Relaxed structures: Fm-3m GeTe(100) on I-42m Cu2CdSiTe4(001)

2 cells of GeTe(100) on 1 of Cu2CdSiTe4(001), with [010] along [100]; the film is strained by +2.9% and +2.9% in the plane and −0.1% along its normal. The learned potential PET-MAD placed the film on the substrate, for up to three pairs of terminations. DFT then relaxed up to 6 Å on each side of the interface, with the rest of the substrate held and the rest of the film rigid, and the same atoms of each slab alone.

The interface (4 Cd, 8 Cu, 16 Ge, 4 Si and 32 Te atoms), relaxed in r2SCAN+rVV10:
64
Lattice="6.1193 0 0 0 6.1193 0 0 0 60.48" pbc="T T F"
Cu 3.054 0.032 7.777
Te 4.938 1.543 7.785
Te 1.202 4.6 7.781
Cd 3.054 3.055 9.322
Si 6.117 0.001 9.417
Te 1.423 1.406 10.991
Te 4.691 4.713 10.986
Cu 3.06 0 12.339
Cu 0 3.06 12.339
Te 4.465 1.655 13.695
Te 1.655 4.465 13.695
Cd 0 0 15.286
Si 3.06 3.06 15.286
Te 1.655 1.655 16.877
Te 4.465 4.465 16.877
Cu 3.06 0 18.233
Cu 0 3.06 18.233
Te 4.714 1.405 19.589
Te 1.405 4.714 19.589
Si 0 0 21.18
Cd 3.06 3.06 21.18
Te 1.405 1.405 22.771
Te 4.714 4.714 22.771
Cu 3.06 0 24.127
Cu 0 3.06 24.127
Te 4.484 1.634 25.493
Te 1.669 4.449 25.465
Si 3.064 3.046 27.072
Cd 0.073 6.115 27.081
Te 4.347 4.605 28.596
Te 1.678 1.673 28.71
Cu 5.84 2.961 29.845
Te 5.226 1.084 31.643
Ge 2.425 1.387 31.821
Te 2.273 4.154 31.774
Ge 5.035 4.369 31.795
Ge 5.505 1.344 34.637
Te 5.355 4.138 34.645
Ge 2.119 4.378 34.58
Te 2.24 1.08 34.657
Ge 2.276 1.132 37.688
Te 5.335 1.132 37.688
Te 2.276 4.192 37.688
Ge 5.335 4.192 37.688
Te 2.276 1.132 40.658
Ge 5.335 1.132 40.658
Ge 2.276 4.192 40.658
Te 5.335 4.192 40.658
Ge 2.276 1.132 43.627
Te 5.335 1.132 43.627
Te 2.276 4.192 43.627
Ge 5.335 4.192 43.627
Te 2.276 1.132 46.596
Ge 5.335 1.132 46.596
Ge 2.276 4.192 46.596
Te 5.335 4.192 46.596
Te 5.457 1.012 49.743
Te 2.398 4.071 49.743
Ge 2.189 1.213 49.843
Ge 5.248 4.273 49.843
Ge 5.222 1.253 52.492
Ge 2.163 4.313 52.492
Te 2.404 1.003 52.64
Te 5.463 4.063 52.64

The strained slab of Fm-3m GeTe(100) alone (16 Ge and 16 Te atoms), relaxed in r2SCAN+rVV10:
32
Lattice="6.1193 0 0 0 6.1193 0 0 0 34.56" pbc="T T F"
Te 5.308 1.07 6.841
Te 2.365 4.129 6.842
Ge 2.528 1.38 6.997
Ge 5.141 4.44 6.997
Ge 5.516 1.331 9.644
Ge 2.153 4.391 9.646
Te 2.277 1.083 9.749
Te 5.394 4.143 9.749
Ge 2.303 1.189 12.826
Te 5.362 1.189 12.826
Te 2.303 4.248 12.826
Ge 5.362 4.248 12.826
Te 2.303 1.189 15.795
Ge 5.362 1.189 15.795
Ge 2.303 4.248 15.795
Te 5.362 4.248 15.795
Ge 2.303 1.189 18.765
Te 5.362 1.189 18.765
Te 2.303 4.248 18.765
Ge 5.362 4.248 18.765
Te 2.303 1.189 21.734
Ge 5.362 1.189 21.734
Ge 2.303 4.248 21.734
Te 5.362 4.248 21.734
Te 5.484 1.069 24.881
Te 2.425 4.128 24.881
Ge 2.216 1.27 24.981
Ge 5.275 4.33 24.981
Ge 5.249 1.31 27.63
Ge 2.19 4.37 27.63
Te 2.431 1.06 27.778
Te 5.49 4.12 27.778
